Relaxed crystal structures

Ba16Hf3Ti12SiO48 (I4mm), relaxed in HSE06:
{"group": "I4mm", "cell": {"a": 11.265, "c": 16.474}, "sites": [["Ba", "8d", 0.2423, 0, 0], ["Ba", "8d", 0.2457, 0, 0.2458], ["Ba", "8d", 0.2502, 0, 0.7461], ["Ba", "8d", 0.2525, 0, 0.4958], ["Hf", "2a", 0, 0, 0.6199], ["Hf", "4b", 0, 0.5, 0.371], ["Ti", "2a", 0, 0, 0.3747], ["Ti", "2a", 0, 0, 0.8705], ["Ti", "4b", 0, 0.5, 0.1213], ["Ti", "8c", 0.248, 0.248, 0.1267], ["Ti", "8c", 0.2483, 0.2483, 0.8785], ["Si", "2a", 0, 0, 0.1371], ["O", "2a", 0, 0, 0.2404], ["O", "2a", 0, 0, 0.4893], ["O", "2a", 0, 0, 0.7415], ["O", "2a", 0, 0, 0.9778], ["O", "4b", 0, 0.5, 0.2374], ["O", "4b", 0, 0.5, 0.4954], ["O", "8c", 0.1128, 0.1128, 0.1201], ["O", "8c", 0.1242, 0.1242, 0.3694], ["O", "8c", 0.1267, 0.1267, 0.864], ["O", "8c", 0.131, 0.131, 0.616], ["O", "8c", 0.2474, 0.2474, 0.2347], ["O", "8c", 0.2467, 0.2467, 0.9886], ["O", "16e", 0.1239, 0.3729, 0.1169], ["O", "16e", 0.1291, 0.3703, 0.3659]]}

Ba16Hf15SiO48 (Fm-3m), no spin, relaxed in HSE06:
{"group": "Fm-3m", "cell": {"a": 16.599}, "sites": [["Ba", "32f", 0.1253, 0.1253, 0.1253], ["Ba", "32f", 0.3775, 0.3775, 0.3775], ["Hf", "4a", 0, 0, 0], ["Hf", "8c", 0.25, 0.25, 0.25], ["Hf", "24d", 0, 0.25, 0.25], ["Hf", "24e", 0.2533, 0, 0], ["Si", "4b", 0.5, 0.5, 0.5], ["O", "24e", 0.1266, 0, 0], ["O", "24e", 0.3861, 0, 0], ["O", "48g", 0.1247, 0.25, 0.25], ["O", "96j", 0, 0.1245, 0.2513]]}

Ba15PbHf4Ti12O48 (Cm), relaxed in HSE06:
{"group": "Cm", "cell": {"a": 19.833, "b": 11.443, "c": 11.475, "beta": 125.08}, "sites": [["Ba", "2a", 0, 0, 0], ["Ba", "2a", 0.0005, 0, 0.5031], ["Ba", "2a", 0.2485, 0, 0.75], ["Ba", "2a", 0.25, 0, 0.2515], ["Ba", "2a", 0.5003, 0, 0.501], ["Ba", "2a", 0.501, 0, 0.0032], ["Ba", "2a", 0.7491, 0, 0.2501], ["Ba", "4b", 0.2494, 0.2498, 0.001], ["Ba", "4b", 0.2491, 0.2507, 0.5018], ["Ba", "4b", 0.4999, 0.2489, 0.2519], ["Ba", "4b", 0.4999, 0.251, 0.7509], ["Pb", "2a", 0.7629, 0, 0.7818], ["Hf", "2a", 0.1237, 0, 0.3726], ["Hf", "2a", 0.3737, 0, 0.123], ["Hf", "2a", 0.6229, 0, 0.8703], ["Hf", "2a", 0.8719, 0, 0.6218], ["Ti", "2a", 0.1237, 0, 0.8856], ["Ti", "2a", 0.3737, 0, 0.6367], ["Ti", "2a", 0.6252, 0, 0.3917], ["Ti", "2a", 0.8751, 0, 0.1384], ["Ti", "4b", 0.1311, 0.2455, 0.6369], ["Ti", "4b", 0.1308, 0.2564, 0.137], ["Ti", "4b", 0.3801, 0.2431, 0.3872], ["Ti", "4b", 0.38, 0.2548, 0.8843], ["O", "2a", 0.0003, 0, 0.7452], ["O", "2a", 0.2433, 0, 0.9878], ["O", "2a", 0.2511, 0, 0.4963], ["O", "2a", 0.4931, 0, 0.7385], ["O", "2a", 0.5008, 0, 0.2457], ["O", "2a", 0.7425, 0, 0.4841], ["O", "2a", 0.7509, 0, 0.9903], ["O", "2a", 0.9931, 0, 0.2373], ["O", "4b", 0.1203, 0.3713, 0.738], ["O", "4b", 0.1204, 0.3775, 0.4877], ["O", "4b", 0.1211, 0.1275, 0.2376], ["O", "4b", 0.1211, 0.1299, 0.4952], ["O", "4b", 0.1218, 0.1206, 0.9885], ["O", "4b", 0.122, 0.1294, 0.7385], ["O", "4b", 0.1219, 0.37, 0.2384], ["O", "4b", 0.1215, 0.3704, 0.9957], ["O", "4b", 0.243, 0.2492, 0.7396], ["O", "4b", 0.2429, 0.25, 0.2393], ["O", "4b", 0.3696, 0.374, 0.9838], ["O", "4b", 0.3712, 0.1288, 0.9885], ["O", "4b", 0.3708, 0.1297, 0.2455], ["O", "4b", 0.3708, 0.3698, 0.745], ["O", "4b", 0.3708, 0.3722, 0.4879], ["O", "4b", 0.3713, 0.3794, 0.2377], ["O", "4b", 0.3718, 0.121, 0.7401], ["O", "4b", 0.3721, 0.1288, 0.4901], ["O", "4b", 0.4919, 0.2499, 0.4884], ["O", "4b", 0.4918, 0.2507, 0.9883]]}

Ba4HfTi3O12 (R3m), no spin, relaxed in HSE06:
{"group": "R3m", "cell": {"a": 11.458, "c": 7.043}, "sites": [["Ba", "3a", 0, 0, 0], ["Ba", "9b", 0.1664, 0.8336, 0.3317], ["Hf", "3a", 0, 0, 0.5044], ["Ti", "9b", 0.1711, 0.8289, 0.8181], ["O", "9b", 0.0852, 0.9148, 0.683], ["O", "9b", 0.2468, 0.7532, 0.0064], ["O", "18c", 0.0865, 0.414, 0.6817]]}

Ba16Hf3Ti12GeO48 (I4mm), relaxed in HSE06:
{"group": "I4mm", "cell": {"a": 11.301, "c": 16.361}, "sites": [["Ba", "8d", 0.2456, 0, 0], ["Ba", "8d", 0.2464, 0, 0.2467], ["Ba", "8d", 0.2494, 0, 0.4987], ["Ba", "8d", 0.2518, 0, 0.7491], ["Hf", "2a", 0, 0, 0.6243], ["Hf", "4b", 0, 0.5, 0.3752], ["Ti", "2a", 0, 0, 0.3711], ["Ti", "2a", 0, 0, 0.8718], ["Ti", "4b", 0, 0.5, 0.1241], ["Ti", "8c", 0.2485, 0.2485, 0.1184], ["Ti", "8c", 0.2493, 0.2493, 0.3671], ["Ge", "2a", 0, 0, 0.1191], ["O", "2a", 0, 0, 0.0051], ["O", "2a", 0, 0, 0.2578], ["O", "2a", 0, 0, 0.5006], ["O", "2a", 0, 0, 0.7561], ["O", "4b", 0, 0.5, 0.0069], ["O", "4b", 0, 0.5, 0.2493], ["O", "8c", 0.1201, 0.1201, 0.128], ["O", "8c", 0.1242, 0.1242, 0.8765], ["O", "8c", 0.1254, 0.1254, 0.3779], ["O", "8c", 0.1302, 0.1302, 0.6285], ["O", "8c", 0.2484, 0.2484, 0.0089], ["O", "8c", 0.2488, 0.2488, 0.2566], ["O", "16e", 0.1244, 0.3738, 0.1276], ["O", "16e", 0.1292, 0.3705, 0.8789]]}

Ba16Hf3ZrTi12O48 (I4mm), relaxed in HSE06:
{"group": "I4mm", "cell": {"a": 11.364, "c": 16.366}, "sites": [["Ba", "8d", 0.2491, 0, 0], ["Ba", "8d", 0.2493, 0, 0.5], ["Ba", "8d", 0.251, 0, 0.2501], ["Ba", "8d", 0.2508, 0, 0.7501], ["Hf", "2a", 0, 0, 0.1266], ["Hf", "4b", 0, 0.5, 0.3766], ["Zr", "2a", 0, 0, 0.6263], ["Ti", "2a", 0, 0, 0.3751], ["Ti", "2a", 0, 0, 0.8754], ["Ti", "4b", 0, 0.5, 0.1253], ["Ti", "8c", 0.2498, 0.2498, 0.1187], ["Ti", "8c", 0.25, 0.25, 0.3688], ["O", "2a", 0, 0, 0.0006], ["O", "2a", 0, 0, 0.2572], ["O", "2a", 0, 0, 0.5001], ["O", "2a", 0, 0, 0.7579], ["O", "4b", 0, 0.5, 0.0073], ["O", "4b", 0, 0.5, 0.2504], ["O", "8c", 0.1247, 0.1247, 0.3783], ["O", "8c", 0.1248, 0.1248, 0.8784], ["O", "8c", 0.129, 0.129, 0.1299], ["O", "8c", 0.1294, 0.1294, 0.63], ["O", "8c", 0.25, 0.25, 0.0089], ["O", "8c", 0.25, 0.25, 0.259], ["O", "16e", 0.1246, 0.3753, 0.1283], ["O", "16e", 0.129, 0.371, 0.3799]]}

Ba16Hf3Ti12SnO48 (I4mm), relaxed in HSE06:
{"group": "I4mm", "cell": {"a": 11.353, "c": 16.337}, "sites": [["Ba", "8d", 0.2481, 0, 0], ["Ba", "8d", 0.2494, 0, 0.4995], ["Ba", "8d", 0.25, 0, 0.2492], ["Ba", "8d", 0.2509, 0, 0.7496], ["Hf", "2a", 0, 0, 0.6261], ["Hf", "4b", 0, 0.5, 0.3762], ["Ti", "2a", 0, 0, 0.375], ["Ti", "2a", 0, 0, 0.8751], ["Ti", "4b", 0, 0.5, 0.125], ["Ti", "8c", 0.2497, 0.2497, 0.1183], ["Ti", "8c", 0.25, 0.25, 0.3681], ["Sn", "2a", 0, 0, 0.1268], ["O", "2a", 0, 0, 0.2557], ["O", "2a", 0, 0, 0.4993], ["O", "2a", 0, 0, 0.7565], ["O", "2a", 0, 0, 0.9998], ["O", "4b", 0, 0.5, 0.0068], ["O", "4b", 0, 0.5, 0.2497], ["O", "8c", 0.1246, 0.1246, 0.3775], ["O", "8c", 0.1247, 0.1247, 0.8774], ["O", "8c", 0.1281, 0.1281, 0.1289], ["O", "8c", 0.1292, 0.1292, 0.6288], ["O", "8c", 0.2499, 0.2499, 0.0082], ["O", "8c", 0.2499, 0.2499, 0.2579], ["O", "16e", 0.1248, 0.3752, 0.1277], ["O", "16e", 0.1291, 0.3709, 0.3792]]}

Ba15CdHf4Ti12O48 (Cm), relaxed in HSE06:
{"group": "Cm", "cell": {"a": 19.856, "b": 11.414, "c": 11.435, "beta": 125}, "sites": [["Ba", "2a", 0, 0, 0], ["Ba", "2a", 0.0002, 0, 0.4985], ["Ba", "2a", 0.2479, 0, 0.2475], ["Ba", "2a", 0.4992, 0, 0.5016], ["Ba", "2a", 0.502, 0, 0.0014], ["Ba", "2a", 0.7467, 0, 0.7466], ["Ba", "2a", 0.7492, 0, 0.2497], ["Ba", "4b", 0.248, 0.249, 0.4983], ["Ba", "4b", 0.2482, 0.2492, 0.9958], ["Ba", "4b", 0.4993, 0.249, 0.7495], ["Ba", "4b", 0.4992, 0.2508, 0.2504], ["Cd", "2a", 0.2841, 0, 0.8033], ["Hf", "2a", 0.1233, 0, 0.8682], ["Hf", "2a", 0.3704, 0, 0.6217], ["Hf", "2a", 0.6231, 0, 0.3746], ["Hf", "2a", 0.872, 0, 0.1227], ["Ti", "2a", 0.1238, 0, 0.3625], ["Ti", "2a", 0.3747, 0, 0.1378], ["Ti", "2a", 0.6229, 0, 0.8606], ["Ti", "2a", 0.8732, 0, 0.6354], ["Ti", "4b", 0.1312, 0.238, 0.6235], ["Ti", "4b", 0.1306, 0.2552, 0.1245], ["Ti", "4b", 0.3792, 0.2465, 0.8842], ["Ti", "4b", 0.3792, 0.2569, 0.3862], ["O", "2a", 0.2415, 0, 0.4901], ["O", "2a", 0.2502, 0, 0.9808], ["O", "2a", 0.4926, 0, 0.2419], ["O", "2a", 0.4988, 0, 0.7537], ["O", "2a", 0.7426, 0, 0.9951], ["O", "2a", 0.7502, 0, 0.4974], ["O", "2a", 0.9922, 0, 0.7406], ["O", "2a", 0.9989, 0, 0.251], ["O", "4b", 0.1162, 0.1326, 0.7386], ["O", "4b", 0.1204, 0.1209, 0.25], ["O", "4b", 0.1199, 0.129, 0.4973], ["O", "4b", 0.1199, 0.3693, 0.243], ["O", "4b", 0.1212, 0.3722, 0.502], ["O", "4b", 0.1211, 0.3797, 0.7533], ["O", "4b", 0.1224, 0.1265, 0.0008], ["O", "4b", 0.1216, 0.3704, 0.0035], ["O", "4b", 0.242, 0.2484, 0.2427], ["O", "4b", 0.2423, 0.2484, 0.7429], ["O", "4b", 0.3666, 0.1266, 0.7478], ["O", "4b", 0.3687, 0.12, 0.2371], ["O", "4b", 0.37, 0.1279, 0.491], ["O", "4b", 0.3696, 0.3694, 0.2464], ["O", "4b", 0.3696, 0.3717, 0.9886], ["O", "4b", 0.3704, 0.3779, 0.74], ["O", "4b", 0.3715, 0.3717, 0.4911], ["O", "4b", 0.372, 0.1268, 0.9898], ["O", "4b", 0.4903, 0.2478, 0.4886], ["O", "4b", 0.4905, 0.2523, 0.9883]]}

Ba15MgHf4Ti12O48 (Cm), relaxed in HSE06:
{"group": "Cm", "cell": {"a": 19.883, "b": 11.412, "c": 11.428, "beta": 124.93}, "sites": [["Ba", "2a", 0, 0, 0], ["Ba", "2a", 0.0007, 0, 0.5], ["Ba", "2a", 0.2411, 0, 0.2402], ["Ba", "2a", 0.2482, 0, 0.7496], ["Ba", "2a", 0.5005, 0, 0.9998], ["Ba", "2a", 0.7467, 0, 0.744], ["Ba", "2a", 0.7486, 0, 0.248], ["Ba", "4b", 0.0004, 0.2512, 0.2513], ["Ba", "4b", 0.0005, 0.2516, 0.7482], ["Ba", "4b", 0.2488, 0.2496, 0.998], ["Ba", "4b", 0.2486, 0.2509, 0.4975], ["Mg", "2a", 0.4333, 0, 0.4425], ["Hf", "2a", 0.125, 0, 0.3792], ["Hf", "2a", 0.3773, 0, 0.1288], ["Hf", "2a", 0.6243, 0, 0.872], ["Hf", "2a", 0.876, 0, 0.6285], ["Ti", "2a", 0.1248, 0, 0.8636], ["Ti", "2a", 0.3756, 0, 0.6218], ["Ti", "2a", 0.6234, 0, 0.3636], ["Ti", "2a", 0.8747, 0, 0.1108], ["Ti", "4b", 0.1162, 0.2623, 0.6101], ["Ti", "4b", 0.1179, 0.2458, 0.1134], ["Ti", "4b", 0.3687, 0.2447, 0.8636], ["Ti", "4b", 0.3703, 0.2575, 0.3666], ["O", "2a", 0.0058, 0, 0.7602], ["O", "2a", 0.2502, 0, 0.0082], ["O", "2a", 0.2572, 0, 0.5106], ["O", "2a", 0.4994, 0, 0.7577], ["O", "2a", 0.507, 0, 0.2548], ["O", "2a", 0.7499, 0, 0.504], ["O", "2a", 0.7567, 0, 0.0108], ["O", "2a", 0.9984, 0, 0.2534], ["O", "4b", 0.0065, 0.2491, 0.51], ["O", "4b", 0.0067, 0.2513, 0.0103], ["O", "4b", 0.1266, 0.1292, 0.0103], ["O", "4b", 0.1278, 0.1203, 0.7618], ["O", "4b", 0.1283, 0.128, 0.5118], ["O", "4b", 0.1278, 0.13, 0.2538], ["O", "4b", 0.1286, 0.3705, 0.507], ["O", "4b", 0.1289, 0.3723, 0.0114], ["O", "4b", 0.1286, 0.3788, 0.2597], ["O", "4b", 0.1311, 0.3677, 0.757], ["O", "4b", 0.2585, 0.2499, 0.7609], ["O", "4b", 0.2589, 0.2475, 0.2619], ["O", "4b", 0.3772, 0.1273, 0.7579], ["O", "4b", 0.378, 0.1309, 0.0058], ["O", "4b", 0.3775, 0.3681, 0.2588], ["O", "4b", 0.3777, 0.3789, 0.0085], ["O", "4b", 0.3787, 0.3689, 0.5041], ["O", "4b", 0.3789, 0.3716, 0.7616], ["O", "4b", 0.3828, 0.1155, 0.5113], ["O", "4b", 0.3851, 0.1188, 0.2779]]}

Ba15SrHf4Ti12O48 (R3m), relaxed in HSE06:
{"group": "R3m", "cell": {"a": 11.442, "c": 28.134}, "sites": [["Ba", "3a", 0, 0, 0], ["Ba", "3a", 0, 0, 0.2501], ["Ba", "3a", 0, 0, 0.4999], ["Ba", "9b", 0.1665, 0.8335, 0.0829], ["Ba", "9b", 0.1664, 0.8336, 0.333], ["Ba", "9b", 0.1665, 0.8335, 0.5829], ["Ba", "9b", 0.1663, 0.8337, 0.8329], ["Sr", "3a", 0, 0, 0.7479], ["Hf", "3a", 0, 0, 0.1261], ["Hf", "3a", 0, 0, 0.3762], ["Hf", "3a", 0, 0, 0.6264], ["Hf", "3a", 0, 0, 0.8757], ["Ti", "9b", 0.1704, 0.8296, 0.7048], ["Ti", "9b", 0.171, 0.829, 0.2045], ["Ti", "9b", 0.1711, 0.8289, 0.9546], ["Ti", "9b", 0.1723, 0.8277, 0.4543], ["O", "9b", 0.084, 0.916, 0.6719], ["O", "9b", 0.0852, 0.9148, 0.1707], ["O", "9b", 0.0852, 0.9148, 0.9206], ["O", "9b", 0.0857, 0.9143, 0.4205], ["O", "9b", 0.2468, 0.7532, 0.0015], ["O", "9b", 0.2468, 0.7532, 0.2517], ["O", "9b", 0.2472, 0.7528, 0.5011], ["O", "9b", 0.2466, 0.7534, 0.7516], ["O", "18c", 0.0859, 0.4131, 0.6704], ["O", "18c", 0.086, 0.4136, 0.1703], ["O", "18c", 0.0864, 0.4141, 0.9203], ["O", "18c", 0.0886, 0.4172, 0.4202]]}

Ba15CaHf4Ti12O48 (R3m), relaxed in HSE06:
{"group": "R3m", "cell": {"a": 11.433, "c": 28.133}, "sites": [["Ba", "3a", 0, 0, 0], ["Ba", "3a", 0, 0, 0.2495], ["Ba", "3a", 0, 0, 0.4997], ["Ba", "9b", 0.1667, 0.8333, 0.0833], ["Ba", "9b", 0.1673, 0.8327, 0.3334], ["Ba", "9b", 0.1667, 0.8333, 0.5834], ["Ba", "9b", 0.1671, 0.8329, 0.8333], ["Ca", "3a", 0, 0, 0.7587], ["Hf", "3a", 0, 0, 0.1233], ["Hf", "3a", 0, 0, 0.3735], ["Hf", "3a", 0, 0, 0.6243], ["Hf", "3a", 0, 0, 0.8737], ["Ti", "9b", 0.16, 0.84, 0.7121], ["Ti", "9b", 0.1622, 0.8378, 0.2118], ["Ti", "9b", 0.1633, 0.8367, 0.4611], ["Ti", "9b", 0.1626, 0.8374, 0.9619], ["O", "9b", 0.0865, 0.9135, 0.1648], ["O", "9b", 0.0869, 0.9131, 0.4146], ["O", "9b", 0.0868, 0.9132, 0.6645], ["O", "9b", 0.0866, 0.9134, 0.9143], ["O", "9b", 0.2473, 0.7527, 0.7459], ["O", "9b", 0.2482, 0.7518, 0.2455], ["O", "9b", 0.2482, 0.7518, 0.9956], ["O", "9b", 0.2508, 0.7492, 0.4931], ["O", "18c", 0.004, 0.2476, 0.7461], ["O", "18c", 0.0056, 0.2525, 0.246], ["O", "18c", 0.0059, 0.2534, 0.9961], ["O", "18c", 0.0067, 0.2546, 0.4958]]}

Ba16Hf3Ti12SiO48 (I4mm), relaxed in HSEsol:
{"group": "I4mm", "cell": {"a": 11.192, "c": 16.189}, "sites": [["Ba", "8d", 0.2429, 0, 0], ["Ba", "8d", 0.2463, 0, 0.2462], ["Ba", "8d", 0.25, 0, 0.7468], ["Ba", "8d", 0.2517, 0, 0.4966], ["Hf", "2a", 0, 0, 0.6209], ["Hf", "4b", 0, 0.5, 0.3711], ["Ti", "2a", 0, 0, 0.3733], ["Ti", "2a", 0, 0, 0.8727], ["Ti", "4b", 0, 0.5, 0.1211], ["Ti", "8c", 0.2476, 0.2476, 0.127], ["Ti", "8c", 0.2487, 0.2487, 0.8785], ["Si", "2a", 0, 0, 0.1357], ["O", "2a", 0, 0, 0.2416], ["O", "2a", 0, 0, 0.4903], ["O", "2a", 0, 0, 0.7446], ["O", "2a", 0, 0, 0.9832], ["O", "4b", 0, 0.5, 0.2397], ["O", "4b", 0, 0.5, 0.498], ["O", "8c", 0.1135, 0.1135, 0.1211], ["O", "8c", 0.1243, 0.1243, 0.3702], ["O", "8c", 0.1263, 0.1263, 0.8664], ["O", "8c", 0.131, 0.131, 0.6179], ["O", "8c", 0.2475, 0.2475, 0.238], ["O", "8c", 0.2472, 0.2472, 0.9912], ["O", "16e", 0.1241, 0.3728, 0.1186], ["O", "16e", 0.1291, 0.3704, 0.3678]]}

Ba16Hf3ZrTi12O48 (I4mm), relaxed in HSEsol:
{"group": "I4mm", "cell": {"a": 11.282, "c": 16.159}, "sites": [["Ba", "8d", 0.2494, 0, 0], ["Ba", "8d", 0.2496, 0, 0.5], ["Ba", "8d", 0.2506, 0, 0.2501], ["Ba", "8d", 0.2506, 0, 0.7501], ["Hf", "2a", 0, 0, 0.1265], ["Hf", "4b", 0, 0.5, 0.3765], ["Zr", "2a", 0, 0, 0.6264], ["Ti", "2a", 0, 0, 0.3755], ["Ti", "2a", 0, 0, 0.8759], ["Ti", "4b", 0, 0.5, 0.1257], ["Ti", "8c", 0.2498, 0.2498, 0.1191], ["Ti", "8c", 0.25, 0.25, 0.3691], ["O", "2a", 0, 0, 0.2564], ["O", "2a", 0, 0, 0.4987], ["O", "2a", 0, 0, 0.757], ["O", "2a", 0, 0, 0.9992], ["O", "4b", 0, 0.5, 0.0064], ["O", "4b", 0, 0.5, 0.2491], ["O", "8c", 0.1248, 0.1248, 0.3776], ["O", "8c", 0.1249, 0.1249, 0.8777], ["O", "8c", 0.129, 0.129, 0.129], ["O", "8c", 0.1295, 0.1295, 0.6291], ["O", "8c", 0.2499, 0.2499, 0.0071], ["O", "8c", 0.25, 0.25, 0.2572], ["O", "16e", 0.1247, 0.3752, 0.1276], ["O", "16e", 0.129, 0.371, 0.379]]}

Ba16Hf3Ti12SiO48 (Cm), no spin, relaxed in HSE06:
{"group": "Cm", "cell": {"a": 19.849, "b": 11.347, "c": 11.369, "beta": 124.74}, "sites": [["Ba", "2a", 0.0026, 0, 0.0096], ["Ba", "2a", 0.0047, 0, 0.493], ["Ba", "2a", 0.2474, 0, 0.7408], ["Ba", "2a", 0.2503, 0, 0.2506], ["Ba", "2a", 0.4983, 0, 0.4943], ["Ba", "2a", 0.5, 0, 0], ["Ba", "2a", 0.7495, 0, 0.2483], ["Ba", "4b", 0.2501, 0.2494, -0.001], ["Ba", "4b", 0.2489, 0.2466, 0.4965], ["Ba", "4b", 0.5034, 0.2594, 0.2514], ["Ba", "4b", 0.4991, 0.252, 0.7477], ["Ba", "2a", 0.7508, 0, 0.7484], ["Si", "2a", 0.1412, 0, 0.386], ["Hf", "2a", 0.3741, 0, 0.1187], ["Hf", "2a", 0.6235, 0, 0.872], ["Hf", "2a", 0.8742, 0, 0.6193], ["Ti", "2a", 0.1235, 0, 0.8828], ["Ti", "2a", 0.3761, 0, 0.6327], ["Ti", "2a", 0.6235, 0, 0.3826], ["Ti", "2a", 0.8737, 0, 0.1333], ["Ti", "4b", 0.1299, 0.2464, 0.6323], ["Ti", "4b", 0.1302, 0.2521, 0.1349], ["Ti", "4b", 0.3822, 0.2461, 0.3822], ["Ti", "4b", 0.381, 0.2568, 0.8839], ["O", "2a", 0.0013, 0, 0.7436], ["O", "2a", 0.2428, 0, 0.9858], ["O", "2a", 0.2465, 0, 0.4879], ["O", "2a", 0.4933, 0, 0.7364], ["O", "2a", 0.5013, 0, 0.2437], ["O", "2a", 0.7428, 0, 0.4859], ["O", "2a", 0.7469, 0, 0.9899], ["O", "2a", 0.9828, 0, 0.225], ["O", "4b", 0.1208, 0.3703, 0.7348], ["O", "4b", 0.1213, 0.3772, 0.4871], ["O", "4b", 0.1251, 0.1128, 0.2537], ["O", "4b", 0.125, 0.1117, 0.4777], ["O", "4b", 0.1214, 0.1209, 0.9884], ["O", "4b", 0.1216, 0.1281, 0.7332], ["O", "4b", 0.1216, 0.3679, 0.2386], ["O", "4b", 0.1205, 0.3686, 0.9956], ["O", "4b", 0.2404, 0.2486, 0.7316], ["O", "4b", 0.2404, 0.2469, 0.2368], ["O", "4b", 0.3683, 0.3705, 0.9836], ["O", "4b", 0.3709, 0.1277, 0.9836], ["O", "4b", 0.3717, 0.1303, 0.2433], ["O", "4b", 0.3712, 0.3696, 0.7435], ["O", "4b", 0.3716, 0.3715, 0.4859], ["O", "4b", 0.3682, 0.3763, 0.2372], ["O", "4b", 0.3729, 0.1211, 0.7365], ["O", "4b", 0.3739, 0.1284, 0.488], ["O", "4b", 0.4947, 0.2523, 0.4854], ["O", "4b", 0.4937, 0.2543, 0.9913]]}

Ba16Hf3Ti12SiO48 (R3m), no spin, relaxed in HSE06:
{"group": "R3m", "cell": {"a": 11.384, "c": 28.001}, "sites": [["Ba", "3a", 0, 0, 0], ["Ba", "3a", 0, 0, 0.2442], ["Ba", "3a", 0, 0, 0.4969], ["Ba", "9b", 0.1626, 0.8374, 0.0808], ["Ba", "9b", 0.1657, 0.8343, 0.3296], ["Ba", "9b", 0.1666, 0.8334, 0.5793], ["Ba", "9b", 0.1701, 0.8299, 0.829], ["Ba", "3a", 0, 0, 0.7475], ["Si", "3a", 0, 0, 0.1201], ["Hf", "3a", 0, 0, 0.3731], ["Hf", "3a", 0, 0, 0.6211], ["Hf", "3a", 0, 0, 0.8732], ["Ti", "9b", 0.169, 0.831, 0.7019], ["Ti", "9b", 0.167, 0.833, 0.2003], ["Ti", "9b", 0.1711, 0.8289, 0.9515], ["Ti", "9b", 0.171, 0.829, 0.4516], ["O", "9b", 0.086, 0.914, 0.6674], ["O", "9b", 0.08, 0.92, 0.1648], ["O", "9b", 0.0854, 0.9146, 0.9181], ["O", "9b", 0.0857, 0.9143, 0.4178], ["O", "9b", 0.2465, 0.7535, -0.0016], ["O", "9b", 0.2465, 0.7535, 0.2477], ["O", "9b", 0.2466, 0.7534, 0.4983], ["O", "9b", 0.2567, 0.7433, 0.7535], ["O", "18c", 0.087, 0.4144, 0.6682], ["O", "18c", 0.0848, 0.4113, 0.1667], ["O", "18c", 0.0867, 0.4153, 0.9167], ["O", "18c", 0.0856, 0.4156, 0.4169]]}
